Relaxed structures from a DFT study of atomic F adsorbed on Ir(111) precovered with 7.8 O per nm²

They can include metastable forms and reference structures, such as a clean host or a free molecule. Learned potentials proposed many of the starting structures, and made any amorphous part.

A slab (FIr96O8), relaxed in rev-vdW-DF2 with the first 64 atoms held:
105
Lattice="10.9144 0 0 -5.4572 9.4522 0 0 0 27.5" pbc="T T F"
Ir 1.364 0.788 6
Ir 4.093 0.788 6
Ir 6.822 0.788 6
Ir 9.55 0.788 6
Ir 0 3.151 6
Ir 2.729 3.151 6
Ir 5.457 3.151 6
Ir 8.186 3.151 6
Ir -1.364 5.514 6
Ir 1.364 5.514 6
Ir 4.093 5.514 6
Ir 6.822 5.514 6
Ir -2.729 7.877 6
Ir 0 7.877 6
Ir 2.729 7.877 6
Ir 5.457 7.877 6
Ir 0 0 8.228
Ir 2.729 0 8.228
Ir 5.457 0 8.228
Ir 8.186 0 8.228
Ir -1.364 2.363 8.228
Ir 1.364 2.363 8.228
Ir 4.093 2.363 8.228
Ir 6.822 2.363 8.228
Ir -2.729 4.726 8.228
Ir 0 4.726 8.228
Ir 2.729 4.726 8.228
Ir 5.457 4.726 8.228
Ir -4.093 7.089 8.228
Ir -1.364 7.089 8.228
Ir 1.364 7.089 8.228
Ir 4.093 7.089 8.228
Ir 0 1.575 10.456
Ir 2.729 1.575 10.456
Ir 5.457 1.575 10.456
Ir 8.186 1.575 10.456
Ir -1.364 3.938 10.456
Ir 1.364 3.938 10.456
Ir 4.093 3.938 10.456
Ir 6.822 3.938 10.456
Ir -2.729 6.301 10.456
Ir 0 6.301 10.456
Ir 2.729 6.301 10.456
Ir 5.457 6.301 10.456
Ir -4.093 8.665 10.456
Ir -1.364 8.665 10.456
Ir 1.364 8.665 10.456
Ir 4.093 8.665 10.456
Ir 1.364 0.788 12.684
Ir 4.093 0.788 12.684
Ir 6.822 0.788 12.684
Ir 9.55 0.788 12.684
Ir 0 3.151 12.684
Ir 2.729 3.151 12.684
Ir 5.457 3.151 12.684
Ir 8.186 3.151 12.684
Ir -1.364 5.514 12.684
Ir 1.364 5.514 12.684
Ir 4.093 5.514 12.684
Ir 6.822 5.514 12.684
Ir -2.729 7.877 12.684
Ir 0 7.877 12.684
Ir 2.729 7.877 12.684
Ir 5.457 7.877 12.684
Ir 2.732 0.006 14.858
Ir 5.44 0.005 14.919
Ir 8.204 0.011 14.921
Ir 1.365 2.383 14.894
Ir 4.098 2.359 14.937
Ir 6.822 2.36 14.862
Ir 9.554 2.354 14.913
Ir -0.018 4.713 14.899
Ir 2.753 4.712 14.892
Ir 5.475 4.719 14.894
Ir 8.171 4.733 14.928
Ir -4.09 7.09 14.918
Ir -1.346 7.08 14.895
Ir 1.372 7.085 14.908
Ir 4.081 7.096 14.928
Ir 5.461 9.432 14.917
Ir 0.018 1.586 17.099
Ir 2.71 1.6 17.127
Ir -1.335 3.835 17.15
Ir 1.367 3.932 17.113
Ir 5.484 6.323 17.119
Ir 1.35 8.643 17.089
Ir -1.369 8.665 17.116
Ir 4.096 8.662 17.121
Ir 5.38 1.508 17.216
Ir 8.223 1.547 17.188
Ir 4.066 3.887 17.177
Ir 6.833 3.955 17.202
Ir -2.815 6.327 17.169
Ir 2.71 6.35 17.162
Ir 0.071 6.357 17.159
Ir -4.119 8.647 17.188
O -1.354 5.512 18.318
O 6.831 0.685 18.433
O 1.341 0.832 18.439
O 4.132 5.567 18.396
O 5.437 3.123 18.463
O 8.237 3.114 18.486
O 1.381 5.465 18.467
O -2.692 7.919 18.471
F 4.1 8.671 19.078

A slab (FIr96O8), relaxed in rev-vdW-DF2 with the first 64 atoms held:
105
Lattice="10.9144 0 0 -5.4572 9.4522 0 0 0 27.5" pbc="T T F"
Ir 1.364 0.788 6
Ir 4.093 0.788 6
Ir 6.822 0.788 6
Ir 9.55 0.788 6
Ir 0 3.151 6
Ir 2.729 3.151 6
Ir 5.457 3.151 6
Ir 8.186 3.151 6
Ir -1.364 5.514 6
Ir 1.364 5.514 6
Ir 4.093 5.514 6
Ir 6.822 5.514 6
Ir -2.729 7.877 6
Ir 0 7.877 6
Ir 2.729 7.877 6
Ir 5.457 7.877 6
Ir 0 0 8.228
Ir 2.729 0 8.228
Ir 5.457 0 8.228
Ir 8.186 0 8.228
Ir -1.364 2.363 8.228
Ir 1.364 2.363 8.228
Ir 4.093 2.363 8.228
Ir 6.822 2.363 8.228
Ir -2.729 4.726 8.228
Ir 0 4.726 8.228
Ir 2.729 4.726 8.228
Ir 5.457 4.726 8.228
Ir -4.093 7.089 8.228
Ir -1.364 7.089 8.228
Ir 1.364 7.089 8.228
Ir 4.093 7.089 8.228
Ir 0 1.575 10.456
Ir 2.729 1.575 10.456
Ir 5.457 1.575 10.456
Ir 8.186 1.575 10.456
Ir -1.364 3.938 10.456
Ir 1.364 3.938 10.456
Ir 4.093 3.938 10.456
Ir 6.822 3.938 10.456
Ir -2.729 6.301 10.456
Ir 0 6.301 10.456
Ir 2.729 6.301 10.456
Ir 5.457 6.301 10.456
Ir -4.093 8.665 10.456
Ir -1.364 8.665 10.456
Ir 1.364 8.665 10.456
Ir 4.093 8.665 10.456
Ir 1.364 0.788 12.684
Ir 4.093 0.788 12.684
Ir 6.822 0.788 12.684
Ir 9.55 0.788 12.684
Ir 0 3.151 12.684
Ir 2.729 3.151 12.684
Ir 5.457 3.151 12.684
Ir 8.186 3.151 12.684
Ir -1.364 5.514 12.684
Ir 1.364 5.514 12.684
Ir 4.093 5.514 12.684
Ir 6.822 5.514 12.684
Ir -2.729 7.877 12.684
Ir 0 7.877 12.684
Ir 2.729 7.877 12.684
Ir 5.457 7.877 12.684
Ir 0.003 -0.001 14.859
Ir 5.46 0.019 14.902
Ir -1.364 2.371 14.884
Ir 1.36 2.354 14.922
Ir 4.091 2.362 14.862
Ir 6.824 2.358 14.919
Ir 0.009 4.723 14.948
Ir 2.744 4.72 14.899
Ir 5.445 4.731 14.922
Ir 8.187 4.707 14.922
Ir -4.09 7.09 14.858
Ir -1.359 7.081 14.91
Ir 1.372 7.088 14.861
Ir 4.099 7.087 14.938
Ir -2.724 9.448 14.939
Ir 2.726 9.429 14.914
Ir 8.18 1.549 17.096
Ir -0.02 1.567 17.119
Ir -1.368 3.923 17.116
Ir -2.711 6.298 17.106
Ir 2.752 6.306 17.141
Ir -4.095 8.658 17.124
Ir 1.37 8.66 17.129
Ir 2.627 1.531 17.187
Ir 5.507 1.567 17.181
Ir 1.323 3.871 17.161
Ir 6.868 3.877 17.157
Ir 4.099 3.954 17.201
Ir -0.042 6.286 17.16
Ir 5.409 6.288 17.193
Ir -1.431 8.571 17.17
Ir 4.017 8.634 17.215
O 4.074 0.74 18.378
O 9.535 0.846 18.444
O 1.378 5.51 18.392
O 6.896 5.513 18.401
O 0.03 7.883 18.444
O 5.496 7.916 18.449
O 2.687 3.118 18.459
O 5.514 3.133 18.478
F -1.367 3.892 19.073

A slab (FIr96O8), relaxed in rev-vdW-DF2 with the first 64 atoms held:
105
Lattice="10.9144 0 0 -5.4572 9.4522 0 0 0 27.5" pbc="T T F"
Ir 1.364 0.788 6
Ir 4.093 0.788 6
Ir 6.822 0.788 6
Ir 9.55 0.788 6
Ir 0 3.151 6
Ir 2.729 3.151 6
Ir 5.457 3.151 6
Ir 8.186 3.151 6
Ir -1.364 5.514 6
Ir 1.364 5.514 6
Ir 4.093 5.514 6
Ir 6.822 5.514 6
Ir -2.729 7.877 6
Ir 0 7.877 6
Ir 2.729 7.877 6
Ir 5.457 7.877 6
Ir 0 0 8.228
Ir 2.729 0 8.228
Ir 5.457 0 8.228
Ir 8.186 0 8.228
Ir -1.364 2.363 8.228
Ir 1.364 2.363 8.228
Ir 4.093 2.363 8.228
Ir 6.822 2.363 8.228
Ir -2.729 4.726 8.228
Ir 0 4.726 8.228
Ir 2.729 4.726 8.228
Ir 5.457 4.726 8.228
Ir -4.093 7.089 8.228
Ir -1.364 7.089 8.228
Ir 1.364 7.089 8.228
Ir 4.093 7.089 8.228
Ir 0 1.575 10.456
Ir 2.729 1.575 10.456
Ir 5.457 1.575 10.456
Ir 8.186 1.575 10.456
Ir -1.364 3.938 10.456
Ir 1.364 3.938 10.456
Ir 4.093 3.938 10.456
Ir 6.822 3.938 10.456
Ir -2.729 6.301 10.456
Ir 0 6.301 10.456
Ir 2.729 6.301 10.456
Ir 5.457 6.301 10.456
Ir -4.093 8.665 10.456
Ir -1.364 8.665 10.456
Ir 1.364 8.665 10.456
Ir 4.093 8.665 10.456
Ir 1.364 0.788 12.684
Ir 4.093 0.788 12.684
Ir 6.822 0.788 12.684
Ir 9.55 0.788 12.684
Ir 0 3.151 12.684
Ir 2.729 3.151 12.684
Ir 5.457 3.151 12.684
Ir 8.186 3.151 12.684
Ir -1.364 5.514 12.684
Ir 1.364 5.514 12.684
Ir 4.093 5.514 12.684
Ir 6.822 5.514 12.684
Ir -2.729 7.877 12.684
Ir 0 7.877 12.684
Ir 2.729 7.877 12.684
Ir 5.457 7.877 12.684
Ir 5.444 0.005 14.928
Ir 9.556 2.338 14.905
Ir 1.368 2.379 14.892
Ir 4.097 2.361 14.937
Ir 6.823 2.359 14.864
Ir -0.009 4.729 14.906
Ir 2.754 4.714 14.889
Ir 5.477 4.719 14.892
Ir 8.174 4.731 14.916
Ir -1.348 7.077 14.892
Ir 1.383 7.097 14.908
Ir 4.078 7.093 14.926
Ir 6.807 7.094 14.913
Ir -2.713 9.447 14.89
Ir 5.459 9.434 14.917
Ir 8.184 0.005 14.95
Ir 0.029 1.591 17.093
Ir 2.716 1.602 17.119
Ir -1.351 3.933 17.076
Ir 1.352 3.926 17.089
Ir -2.753 6.295 17.092
Ir 5.475 6.31 17.113
Ir 4.092 8.67 17.128
Ir 5.402 1.558 17.201
Ir 8.265 1.587 17.187
Ir 4.072 3.9 17.187
Ir 6.864 3.987 17.217
Ir -0.045 6.214 17.161
Ir 2.729 6.324 17.162
Ir -4.14 8.626 17.174
Ir 1.402 8.63 17.151
Ir -1.394 8.687 17.183
O 1.347 0.835 18.439
O 6.857 0.768 18.41
O 4.142 5.552 18.427
O 0.003 7.833 18.409
O 5.464 3.157 18.467
O 8.308 3.189 18.48
O 1.35 5.419 18.458
O -2.771 7.801 18.461
F 4.109 8.662 19.084
